Relaxed structures from a DFT study of these cases:
- MoCl5 adsorbed on a full inhibitor layer of ethanol (bound by EtOH + OH* → C2H5O* + H2O; 4.1 per nm²) on amorphous TiO2 with 4.1 OH per nm²
- the reaction [C2H5O]* + MoCl5 → Cl* + [C2H5O]MoCl4 at a full inhibitor layer of ethanol (bound by EtOH + OH* → C2H5O* + H2O; 4.1 per nm²) on amorphous TiO2 with 4.1 OH per nm²
- the reaction MoCl5 → MoCl4* + Cl* at a full inhibitor layer of ethanol (bound by EtOH + OH* → C2H5O* + H2O; 4.1 per nm²) on amorphous TiO2 with 4.1 OH per nm²
- MoCl5 adsorbed on a full inhibitor layer of ethanol (bound by EtOH + OH* → C2H5O* + H2O; 4.1 per nm²), less one molecule per cell, on amorphous TiO2 with 4.1 OH per nm²
- the reaction MoCl5 → MoCl4* + Cl* at a full inhibitor layer of ethanol (bound by EtOH + OH* → C2H5O* + H2O; 4.1 per nm²), less one molecule per cell, on amorphous TiO2 with 4.1 OH per nm²
- the reaction [C2H5O]* + MoCl5 → Cl* + [C2H5O]MoCl4 at a full inhibitor layer of ethanol (bound by EtOH + OH* → C2H5O* + H2O; 4.1 per nm²), less one molecule per cell, on amorphous TiO2 with 4.1 OH per nm²
- the reaction O-H* + MoCl5 → O-MoCl4* + HCl at a full inhibitor layer of ethanol (bound by EtOH + OH* → C2H5O* + H2O; 4.1 per nm²), less one molecule per cell, on amorphous TiO2 with 4.1 OH per nm²

They can include metastable forms and reference structures, such as a clean host or a free molecule. Learned potentials proposed many of the starting structures, and made any amorphous part.

A slab (C8ClH21O74Ti36), relaxed in r2SCAN+rVV10 with the first 47 atoms held:
140
Lattice="13 0 0 -6.5 11.2583 0 0 0 30" pbc="T T F"
O 7.145 3.862 6
O -3.152 5.491 6.403
O 4.19 3.112 6.476
O 3.922 0.177 6.751
Ti 8.773 4.061 6.781
O -2.293 8.465 6.923
O 9.6 2.466 7.042
Ti 5.65 3.967 7.07
Ti -2.344 6.75 7.475
Ti 3.905 1.723 7.724
O 5.365 5.664 7.66
Ti -2.189 10.043 7.885
O -0.652 6.258 7.987
Ti 9.406 1.253 8.396
O 8.118 4.448 8.43
O 4.618 8.38 8.356
O 4.009 11.092 8.418
O 5.609 2.754 8.466
O 7.615 0.843 8.588
O 2.293 1.978 8.579
O -0.467 9.516 8.633
O -3.709 9.711 8.83
Ti 5.281 6.845 9.042
O 4.681 0.531 9.054
O -3.212 6.684 9.059
O 7.301 7.459 9.077
O 1.489 4.777 9.332
O 6.505 10.214 9.357
Ti 4.756 9.804 9.48
Ti 6.247 1.338 9.596
Ti 8.244 5.801 9.605
Ti 0.101 5.889 9.558
Ti -5.105 9.102 9.731
O 9.809 2.031 9.945
O 3.756 6.204 9.909
Ti 1.299 1.832 10.098
Ti 0.307 9.35 10.187
O 2.165 9.78 10.227
O -0.526 1.768 10.281
O 6.402 5.481 10.282
O 0.693 7.411 10.531
Ti 2.87 4.807 10.566
O -1.097 5.112 10.661
O 4.293 3.589 10.766
O 5.373 8.192 10.752
O -0.17 11.157 10.923
O 1.778 0.325 10.963
O 6.787 2.591 11.066
Ti 10.99 1.408 11.192
O 8.912 5.034 11.151
O 1.801 3.079 11.328
O -1.359 8.961 11.332
O 4.402 10.72 11.261
O -4.422 8.715 11.427
Ti 5.797 4.271 11.453
Ti -2.442 4.923 11.827
Ti 2.682 10.085 11.954
O 1.991 5.453 12.125
O 8.801 0.707 12.16
O 10.686 3.046 12.157
Ti -2.869 8.578 12.287
O 4.692 5.632 12.397
Ti 1.48 7.264 12.367
Ti 5.055 7.546 12.368
O 3.146 8.157 12.411
O 0.948 9.389 12.418
O -2.461 6.755 12.515
Ti 7.492 1.831 12.639
Ti 2.201 0.13 12.726
Ti -0.722 10.409 12.668
O -2.686 10.541 12.763
O 6.817 6.993 12.989
O 11.954 1.208 13.058
Ti 1.881 3.482 13.193
O 6.316 3.926 13.329
O 6.268 0.772 13.439
O 2.267 1.706 13.53
O 5.515 8.992 13.49
O -5.519 10.358 13.602
O -2.186 4.753 13.797
O 0.533 7.008 13.811
Ti -1.445 2.974 13.877
Ti 5.515 10.849 13.939
O 0.279 3.57 13.981
Ti 7.338 8.353 13.99
O 3.59 10.572 14.044
O 8.372 2.617 14.107
O -3.721 8.188 14.054
Ti 4.767 5.001 14.219
O -0.997 9.318 14.181
O 3.244 4.077 14.267
Ti -2.941 6.422 14.359
H 7.193 0.347 14.839
O 4.371 6.729 14.772
O 8.54 5.639 14.916
Ti 7.467 4.174 15.01
Ti -0.071 8.203 15.223
O 1.649 8.865 15.345
O 10.779 2.428 15.401
O 7.909 0.333 15.504
O -1.618 6.79 15.628
Ti 2.849 10.122 15.648
O 6 11.256 15.587
O 5.905 4.715 15.678
O 6.803 8.03 15.698
Ti 9.047 1.898 15.786
H 1.531 1.768 15.888
H 0.134 4.796 16.035
H -5.137 10.564 16.081
Ti 5.103 7.606 16.187
O 4.19 9.117 16.43
O 8.178 3.248 16.511
C -5.923 11.199 16.506
C 1.116 1.326 16.793
H -2.259 5.173 16.751
C -1.506 5.966 16.816
C -0.117 5.38 16.92
O 9.695 0.405 16.954
O -0.348 8.649 16.974
H 0.633 6.166 17.051
H 0.335 1.985 17.174
H 6.712 10.704 17.411
H 1.91 1.262 17.539
H 11.458 1.184 17.658
H -1.742 6.609 17.665
H -0.059 4.731 17.796
H 1.402 9.271 17.846
H -0.179 11.203 17.783
C 10.642 0.552 18.014
C 0.334 9.135 18.094
Cl 4.959 6.578 18.162
H 4.545 10.819 18.236
C -0.266 10.446 18.563
H -1.321 10.313 18.805
H 0.297 8.383 18.894
H 9.56 2.146 18.995
C 9.971 1.16 19.226
H 0.251 10.803 19.456
H 9.157 0.524 19.576
H 10.694 1.274 20.036
